Relaxed structures from a DFT study of cyclo[C(CHCH3)CHCHCHCH] adsorbed on Si-terminated CoSi2(111)

They can include metastable forms and reference structures, such as a clean host or a free molecule. Learned potentials proposed many of the starting structures, and made any amorphous part.

A slab (C7Co36H8Si72), relaxed in rev-vdW-DF2 with the first 54 atoms held:
123
Lattice="11.3475 0 0 -5.6737 9.8272 0 0 0 27.5" pbc="T T F"
Si 0 2.184 6
Si 3.783 2.184 6
Si 7.565 2.184 6
Si -1.891 5.46 6
Si 1.891 5.46 6
Si 5.674 5.46 6
Si -3.782 8.735 6
Si 0 8.735 6
Si 3.783 8.735 6
Co 1.891 1.092 6.772
Co 5.674 1.092 6.772
Co 9.456 1.092 6.772
Co 0 4.368 6.772
Co 3.783 4.368 6.772
Co 7.565 4.368 6.772
Co -1.891 7.643 6.772
Co 1.891 7.643 6.772
Co 5.674 7.643 6.772
Si 0 0 7.544
Si 3.783 0 7.544
Si 7.565 0 7.544
Si -1.891 3.276 7.544
Si 1.891 3.276 7.544
Si 5.674 3.276 7.544
Si -3.783 6.552 7.544
Si 0 6.552 7.544
Si 3.783 6.552 7.544
Si 1.891 1.092 9.088
Si 5.674 1.092 9.088
Si 9.456 1.092 9.088
Si 0 4.368 9.088
Si 3.783 4.368 9.088
Si 7.565 4.368 9.088
Si -1.891 7.643 9.088
Si 1.891 7.643 9.088
Si 5.674 7.643 9.088
Co 0 0 9.861
Co 3.783 0 9.861
Co 7.565 0 9.861
Co -1.891 3.276 9.861
Co 1.891 3.276 9.861
Co 5.674 3.276 9.861
Co -3.783 6.552 9.861
Co 0 6.552 9.861
Co 3.783 6.552 9.861
Si 0 2.184 10.633
Si 3.783 2.184 10.633
Si 7.565 2.184 10.633
Si -1.891 5.46 10.633
Si 1.891 5.46 10.633
Si 5.674 5.46 10.633
Si -3.782 8.735 10.633
Si 0 8.735 10.633
Si 3.783 8.735 10.633
Si 5.684 3.248 12.191
Si -1.854 3.255 12.191
Si 1.914 3.256 12.189
Si 0.017 6.541 12.185
Si 3.81 6.542 12.182
Si -3.757 6.566 12.192
Si -5.647 9.823 12.179
Si -1.877 9.816 12.181
Si 1.912 9.816 12.187
Co 7.589 2.172 12.925
Co -1.875 5.449 12.927
Co 5.702 5.442 12.92
Co 1.913 5.457 12.926
Co 0.013 8.723 12.942
Co 3.804 8.726 12.944
Co 0.035 2.165 12.97
Co 3.788 2.158 12.971
Co -3.764 8.755 12.992
Si 5.691 1.079 13.692
Si 9.476 1.082 13.701
Si 0.018 4.361 13.685
Si 3.796 4.359 13.673
Si 7.585 4.355 13.694
Si -1.881 7.636 13.695
Si 1.904 7.64 13.692
Si 5.691 7.632 13.665
Si 1.905 1.091 13.797
Si 7.585 2.168 15.231
Si 5.695 5.428 15.223
Si -1.882 5.451 15.233
Si 1.903 5.502 15.222
Si 0.017 2.177 15.288
Si 3.789 2.16 15.294
Si 0.024 8.726 15.252
Si 3.783 8.73 15.255
Si -3.776 8.797 15.324
Co 5.685 7.608 15.93
Co 5.692 1.087 15.984
Co 9.47 1.097 16
Co 7.581 4.339 16.002
Co 0.012 4.385 15.979
Co 3.792 4.371 15.96
Co -1.887 7.641 15.982
Co 1.901 7.655 16.011
Co 1.898 1.146 16.229
Si 1.902 3.374 16.603
Si 3.793 6.542 16.64
Si 7.576 6.515 16.598
Si 7.578 0.02 16.671
Si -1.876 3.282 16.676
Si 5.68 3.275 16.65
Si -0.001 6.552 16.662
Si 5.597 9.754 16.723
Si -1.817 9.777 16.757
C 1.872 0.58 18.263
C 1.856 2.043 18.368
C -5.05 9.597 18.521
H 0.903 2.512 18.644
C 3.258 0.14 18.664
H -4.769 8.541 18.653
C 3.103 2.43 19.051
C 3.9 1.341 19.215
H -2.305 9.009 19.185
H 3.358 3.457 19.309
H -0.68 1.226 19.512
H 4.915 1.35 19.613
C 11.093 0.226 19.684
H 4.574 9.358 19.805
H 0.315 0.246 20.628

A slab (C7Co36H8Si72), relaxed in rev-vdW-DF2 with the first 54 atoms held:
123
Lattice="11.3475 0 0 -5.6737 9.8272 0 0 0 27.5" pbc="T T F"
Si 0 2.184 6
Si 3.783 2.184 6
Si 7.565 2.184 6
Si -1.891 5.46 6
Si 1.891 5.46 6
Si 5.674 5.46 6
Si -3.782 8.735 6
Si 0 8.735 6
Si 3.783 8.735 6
Co 1.891 1.092 6.772
Co 5.674 1.092 6.772
Co 9.456 1.092 6.772
Co 0 4.368 6.772
Co 3.783 4.368 6.772
Co 7.565 4.368 6.772
Co -1.891 7.643 6.772
Co 1.891 7.643 6.772
Co 5.674 7.643 6.772
Si 0 0 7.544
Si 3.783 0 7.544
Si 7.565 0 7.544
Si -1.891 3.276 7.544
Si 1.891 3.276 7.544
Si 5.674 3.276 7.544
Si -3.783 6.552 7.544
Si 0 6.552 7.544
Si 3.783 6.552 7.544
Si 1.891 1.092 9.088
Si 5.674 1.092 9.088
Si 9.456 1.092 9.088
Si 0 4.368 9.088
Si 3.783 4.368 9.088
Si 7.565 4.368 9.088
Si -1.891 7.643 9.088
Si 1.891 7.643 9.088
Si 5.674 7.643 9.088
Co 0 0 9.861
Co 3.783 0 9.861
Co 7.565 0 9.861
Co -1.891 3.276 9.861
Co 1.891 3.276 9.861
Co 5.674 3.276 9.861
Co -3.783 6.552 9.861
Co 0 6.552 9.861
Co 3.783 6.552 9.861
Si 0 2.184 10.633
Si 3.783 2.184 10.633
Si 7.565 2.184 10.633
Si -1.891 5.46 10.633
Si 1.891 5.46 10.633
Si 5.674 5.46 10.633
Si -3.782 8.735 10.633
Si 0 8.735 10.633
Si 3.783 8.735 10.633
Si -1.863 3.279 12.181
Si 1.913 3.266 12.185
Si 5.699 3.261 12.18
Si 0.023 6.548 12.185
Si -3.752 6.553 12.179
Si 3.809 6.552 12.181
Si -5.636 9.806 12.198
Si -1.868 9.813 12.195
Si 1.904 9.799 12.194
Co 0.02 2.169 12.944
Co 3.806 2.18 12.934
Co 7.592 2.159 12.936
Co 1.922 5.461 12.92
Co 5.691 5.46 12.923
Co 3.805 8.725 12.93
Co -1.867 5.483 12.99
Co -3.74 8.719 12.976
Co 0.003 8.719 12.966
Si 0.024 4.363 13.65
Si 7.577 4.356 13.607
Si 1.91 1.085 13.709
Si 5.69 1.085 13.707
Si 9.477 1.079 13.705
Si 3.798 4.364 13.686
Si 1.907 7.638 13.712
Si 5.694 7.637 13.708
Si -1.875 7.646 13.817
Si 3.796 2.189 15.23
Si 1.94 5.442 15.215
Si 5.639 5.448 15.219
Si 3.805 8.719 15.24
Si 7.601 2.146 15.26
Si 0.003 2.173 15.274
Si -1.888 5.468 15.318
Si -3.754 8.716 15.296
Si 0.006 8.72 15.276
Co 7.535 4.332 15.837
Co 0.024 4.368 15.91
Co 1.895 1.083 16.014
Co 5.704 1.071 16.019
Co 9.475 1.071 16.012
Co 3.788 4.361 16.009
Co 1.906 7.624 16.021
Co 5.697 7.616 16.012
Co -1.876 7.685 16.274
Si 1.886 3.276 16.649
Si 5.672 3.259 16.616
Si 0.056 6.513 16.625
Si 3.794 0.127 16.662
Si 9.436 3.285 16.749
Si 3.794 6.548 16.696
Si 7.529 6.453 16.663
Si 1.92 9.808 16.688
Si 5.672 9.805 16.679
C -2.579 7.45 18.312
C -1.14 7.305 18.416
C -3.184 6.098 18.537
H -3.101 8.359 18.622
C -2.136 3.704 18.701
H -0.494 8.139 18.704
C -2.06 5.175 18.75
C -0.875 5.911 18.785
H 8.195 3.344 18.936
H 0.097 5.527 19.09
H -0.06 3.184 19.166
H 7.263 5.986 19.153
H 10.125 1.87 19.422
C -1.08 2.956 19.515
H -1.144 3.229 20.581

A slab (C7Co36H8Si72), relaxed in rev-vdW-DF2 with the first 54 atoms held:
123
Lattice="11.3475 0 0 -5.6737 9.8272 0 0 0 27.5" pbc="T T F"
Si 0 2.184 6
Si 3.783 2.184 6
Si 7.565 2.184 6
Si -1.891 5.46 6
Si 1.891 5.46 6
Si 5.674 5.46 6
Si -3.782 8.735 6
Si 0 8.735 6
Si 3.783 8.735 6
Co 1.891 1.092 6.772
Co 5.674 1.092 6.772
Co 9.456 1.092 6.772
Co 0 4.368 6.772
Co 3.783 4.368 6.772
Co 7.565 4.368 6.772
Co -1.891 7.643 6.772
Co 1.891 7.643 6.772
Co 5.674 7.643 6.772
Si 0 0 7.544
Si 3.783 0 7.544
Si 7.565 0 7.544
Si -1.891 3.276 7.544
Si 1.891 3.276 7.544
Si 5.674 3.276 7.544
Si -3.783 6.552 7.544
Si 0 6.552 7.544
Si 3.783 6.552 7.544
Si 1.891 1.092 9.088
Si 5.674 1.092 9.088
Si 9.456 1.092 9.088
Si 0 4.368 9.088
Si 3.783 4.368 9.088
Si 7.565 4.368 9.088
Si -1.891 7.643 9.088
Si 1.891 7.643 9.088
Si 5.674 7.643 9.088
Co 0 0 9.861
Co 3.783 0 9.861
Co 7.565 0 9.861
Co -1.891 3.276 9.861
Co 1.891 3.276 9.861
Co 5.674 3.276 9.861
Co -3.783 6.552 9.861
Co 0 6.552 9.861
Co 3.783 6.552 9.861
Si 0 2.184 10.633
Si 3.783 2.184 10.633
Si 7.565 2.184 10.633
Si -1.891 5.46 10.633
Si 1.891 5.46 10.633
Si 5.674 5.46 10.633
Si -3.782 8.735 10.633
Si 0 8.735 10.633
Si 3.783 8.735 10.633
Si -1.862 3.249 12.184
Si 5.72 3.239 12.191
Si 1.903 3.251 12.195
Si -3.762 6.53 12.182
Si 0.026 6.535 12.185
Si 3.804 6.558 12.188
Si -5.657 9.818 12.182
Si -1.866 9.81 12.186
Si 1.921 9.815 12.193
Co 3.813 2.167 12.931
Co -1.869 5.445 12.934
Co 5.684 5.434 12.907
Co 1.918 5.451 12.928
Co -3.761 8.715 12.932
Co 0.02 8.719 12.935
Co 0.008 2.159 12.995
Co 7.614 2.154 12.985
Co 3.8 8.744 12.967
Si 1.91 1.073 13.675
Si 5.699 1.078 13.706
Si 0.016 4.36 13.68
Si 3.794 4.352 13.69
Si 7.581 4.357 13.665
Si -1.872 7.629 13.69
Si 1.909 7.636 13.707
Si 5.689 7.627 13.667
Si 9.482 1.079 13.811
Si 3.806 2.171 15.237
Si 5.663 5.434 15.204
Si -1.886 5.46 15.248
Si 1.909 5.457 15.234
Si -3.752 8.705 15.239
Si 0.006 8.718 15.236
Si -0.02 2.162 15.343
Si 7.634 2.166 15.322
Si 3.808 8.739 15.286
Co 7.545 4.373 15.936
Co 5.687 7.597 15.943
Co 1.912 1.077 15.953
Co 5.691 1.092 16.008
Co 0.01 4.374 15.959
Co 3.785 4.352 16.001
Co -1.872 7.636 16.005
Co 1.914 7.633 16.018
Co 9.496 1.059 16.234
Si 1.896 3.278 16.617
Si 7.566 6.539 16.632
Si 1.827 9.782 16.633
Si 5.669 3.282 16.654
Si 0.016 6.547 16.662
Si 3.8 6.527 16.656
Si -5.584 9.724 16.687
Si -1.876 9.824 16.657
Si -1.917 3.385 16.754
C 9.832 0.788 18.479
C 9.308 3.286 18.712
C 5.385 9.78 18.673
H 8.861 0.372 18.755
C -1.159 2.123 18.88
H 8.253 2.993 18.858
H 5.318 8.74 19
C 0.712 0.846 19.197
H -2.383 5.364 19.216
C 0.202 2.136 19.271
H -0.675 4.895 19.258
H 1.735 0.55 19.431
C -1.694 4.548 19.483
H 0.759 3.021 19.576
H -1.77 4.378 20.57

A slab (C7Co36H8Si72), relaxed in rev-vdW-DF2 with the first 54 atoms held:
123
Lattice="11.3475 0 0 -5.6737 9.8272 0 0 0 27.5" pbc="T T F"
Si 0 2.184 6
Si 3.783 2.184 6
Si 7.565 2.184 6
Si -1.891 5.46 6
Si 1.891 5.46 6
Si 5.674 5.46 6
Si -3.782 8.735 6
Si 0 8.735 6
Si 3.783 8.735 6
Co 1.891 1.092 6.772
Co 5.674 1.092 6.772
Co 9.456 1.092 6.772
Co 0 4.368 6.772
Co 3.783 4.368 6.772
Co 7.565 4.368 6.772
Co -1.891 7.643 6.772
Co 1.891 7.643 6.772
Co 5.674 7.643 6.772
Si 0 0 7.544
Si 3.783 0 7.544
Si 7.565 0 7.544
Si -1.891 3.276 7.544
Si 1.891 3.276 7.544
Si 5.674 3.276 7.544
Si -3.783 6.552 7.544
Si 0 6.552 7.544
Si 3.783 6.552 7.544
Si 1.891 1.092 9.088
Si 5.674 1.092 9.088
Si 9.456 1.092 9.088
Si 0 4.368 9.088
Si 3.783 4.368 9.088
Si 7.565 4.368 9.088
Si -1.891 7.643 9.088
Si 1.891 7.643 9.088
Si 5.674 7.643 9.088
Co 0 0 9.861
Co 3.783 0 9.861
Co 7.565 0 9.861
Co -1.891 3.276 9.861
Co 1.891 3.276 9.861
Co 5.674 3.276 9.861
Co -3.783 6.552 9.861
Co 0 6.552 9.861
Co 3.783 6.552 9.861
Si 0 2.184 10.633
Si 3.783 2.184 10.633
Si 7.565 2.184 10.633
Si -1.891 5.46 10.633
Si 1.891 5.46 10.633
Si 5.674 5.46 10.633
Si -3.782 8.735 10.633
Si 0 8.735 10.633
Si 3.783 8.735 10.633
Si -1.856 3.25 12.191
Si 1.914 3.256 12.189
Si 5.681 3.253 12.191
Si 0.02 6.542 12.183
Si 3.811 6.542 12.184
Si -3.761 6.565 12.192
Si -5.643 9.819 12.183
Si -1.874 9.821 12.177
Si 1.918 9.816 12.186
Co 7.585 2.172 12.925
Co -1.876 5.444 12.922
Co 5.699 5.448 12.925
Co 1.913 5.456 12.927
Co 0.021 8.727 12.942
Co 3.811 8.723 12.944
Co 0.034 2.161 12.97
Co 3.788 2.162 12.971
Co -3.762 8.755 12.991
Si 5.688 1.081 13.699
Si 9.472 1.08 13.693
Si 0.019 4.359 13.674
Si 3.797 4.36 13.686
Si 7.578 4.354 13.693
Si -1.876 7.635 13.662
Si 1.91 7.64 13.692
Si 5.695 7.635 13.697
Si 1.907 1.09 13.796
Si 7.569 2.168 15.231
Si -1.887 5.429 15.224
Si 5.69 5.449 15.232
Si 1.905 5.502 15.223
Si 0.014 2.161 15.292
Si 3.787 2.175 15.29
Si 0.025 8.73 15.252
Si 3.784 8.726 15.255
Si -3.767 8.796 15.323
Co -1.882 7.61 15.926
Co 5.681 1.096 15.998
Co 9.459 1.087 15.985
Co 7.571 4.338 16.001
Co 0.011 4.371 15.962
Co 3.792 4.385 15.98
Co 5.69 7.638 15.985
Co 1.902 7.655 16.011
Co 1.899 1.145 16.227
Si 1.899 3.372 16.601
Si 0.002 6.541 16.64
Si 7.568 6.514 16.6
Si 7.566 0.02 16.672
Si -1.885 3.276 16.653
Si 5.671 3.281 16.672
Si 3.795 6.553 16.662
Si -1.802 9.757 16.72
Si 5.612 9.774 16.759
C 1.919 0.582 18.263
C 1.935 2.046 18.365
C -2.506 9.599 18.517
H 2.889 2.514 18.64
H -2.787 8.543 18.646
C 0.535 0.143 18.667
C 0.69 2.434 19.047
C -0.108 1.345 19.214
H 6.098 9.014 19.19
H 0.435 3.461 19.303
H 4.468 1.225 19.515
H 10.225 1.356 19.612
C 4.045 0.224 19.683
H -0.784 9.357 19.802
H 3.474 0.24 20.627

A slab (C7Co36H8Si72), relaxed in rev-vdW-DF2 with the first 54 atoms held:
123
Lattice="11.3475 0 0 -5.6737 9.8272 0 0 0 27.5" pbc="T T F"
Si 0 2.184 6
Si 3.783 2.184 6
Si 7.565 2.184 6
Si -1.891 5.46 6
Si 1.891 5.46 6
Si 5.674 5.46 6
Si -3.782 8.735 6
Si 0 8.735 6
Si 3.783 8.735 6
Co 1.891 1.092 6.772
Co 5.674 1.092 6.772
Co 9.456 1.092 6.772
Co 0 4.368 6.772
Co 3.783 4.368 6.772
Co 7.565 4.368 6.772
Co -1.891 7.643 6.772
Co 1.891 7.643 6.772
Co 5.674 7.643 6.772
Si 0 0 7.544
Si 3.783 0 7.544
Si 7.565 0 7.544
Si -1.891 3.276 7.544
Si 1.891 3.276 7.544
Si 5.674 3.276 7.544
Si -3.783 6.552 7.544
Si 0 6.552 7.544
Si 3.783 6.552 7.544
Si 1.891 1.092 9.088
Si 5.674 1.092 9.088
Si 9.456 1.092 9.088
Si 0 4.368 9.088
Si 3.783 4.368 9.088
Si 7.565 4.368 9.088
Si -1.891 7.643 9.088
Si 1.891 7.643 9.088
Si 5.674 7.643 9.088
Co 0 0 9.861
Co 3.783 0 9.861
Co 7.565 0 9.861
Co -1.891 3.276 9.861
Co 1.891 3.276 9.861
Co 5.674 3.276 9.861
Co -3.783 6.552 9.861
Co 0 6.552 9.861
Co 3.783 6.552 9.861
Si 0 2.184 10.633
Si 3.783 2.184 10.633
Si 7.565 2.184 10.633
Si -1.891 5.46 10.633
Si 1.891 5.46 10.633
Si 5.674 5.46 10.633
Si -3.782 8.735 10.633
Si 0 8.735 10.633
Si 3.783 8.735 10.633
Si -1.868 3.261 12.184
Si 1.912 3.288 12.189
Si 5.694 3.257 12.182
Si -3.758 6.535 12.186
Si 0.028 6.54 12.193
Si 3.799 6.544 12.182
Si -1.846 9.793 12.192
Si 1.919 9.802 12.183
Si 5.683 9.805 12.195
Co 0.026 2.18 12.927
Co 3.793 2.162 12.904
Co 7.585 2.171 12.935
Co -1.873 5.444 12.936
Co 5.694 5.441 12.933
Co -3.754 8.721 12.929
Co 1.908 5.474 12.971
Co 0.048 8.707 12.986
Co 3.788 8.713 12.997
Si 1.903 1.08 13.685
Si 5.689 1.084 13.664
Si 9.471 1.088 13.676
Si 0.017 4.364 13.707
Si 3.797 4.354 13.669
Si 7.583 4.354 13.693
Si -1.868 7.63 13.701
Si 5.691 7.626 13.673
Si 1.916 7.635 13.816
Si 0.015 2.19 15.232
Si 3.771 2.163 15.2
Si 7.567 2.185 15.249
Si -1.888 5.442 15.238
Si 5.7 5.43 15.24
Si -3.766 8.722 15.233
Si 1.913 5.472 15.292
Si 0.066 8.718 15.325
Si 3.757 8.721 15.344
Co 5.649 1.097 15.934
Co 3.792 4.324 15.947
Co 5.686 7.631 15.949
Co 1.891 1.081 15.995
Co 9.466 1.103 15.952
Co 0.021 4.362 16.018
Co 7.58 4.36 16.008
Co -1.88 7.644 16
Co 1.93 7.627 16.245
Si 0.004 0.008 16.601
Si 3.77 0.008 16.631
Si 5.672 3.263 16.634
Si -0.068 6.511 16.639
Si -1.878 3.276 16.666
Si 1.906 3.254 16.657
Si 3.864 6.448 16.689
Si -3.771 6.55 16.652
Si 7.53 0.128 16.773
C 2.321 7.383 18.508
C 7.549 0.081 18.733
C 3.525 6.517 18.687
H 1.337 6.99 18.767
C 2.724 8.713 18.872
H -0.087 8.951 18.934
H 3.441 5.48 19.019
H 8.073 0.984 19.084
H 5.586 0.871 19.232
C 4.567 7.387 19.166
C 4.093 8.694 19.226
H 5.585 7.064 19.386
C 0.493 9.777 19.375
H 4.674 9.574 19.498
H 0.593 9.584 20.456
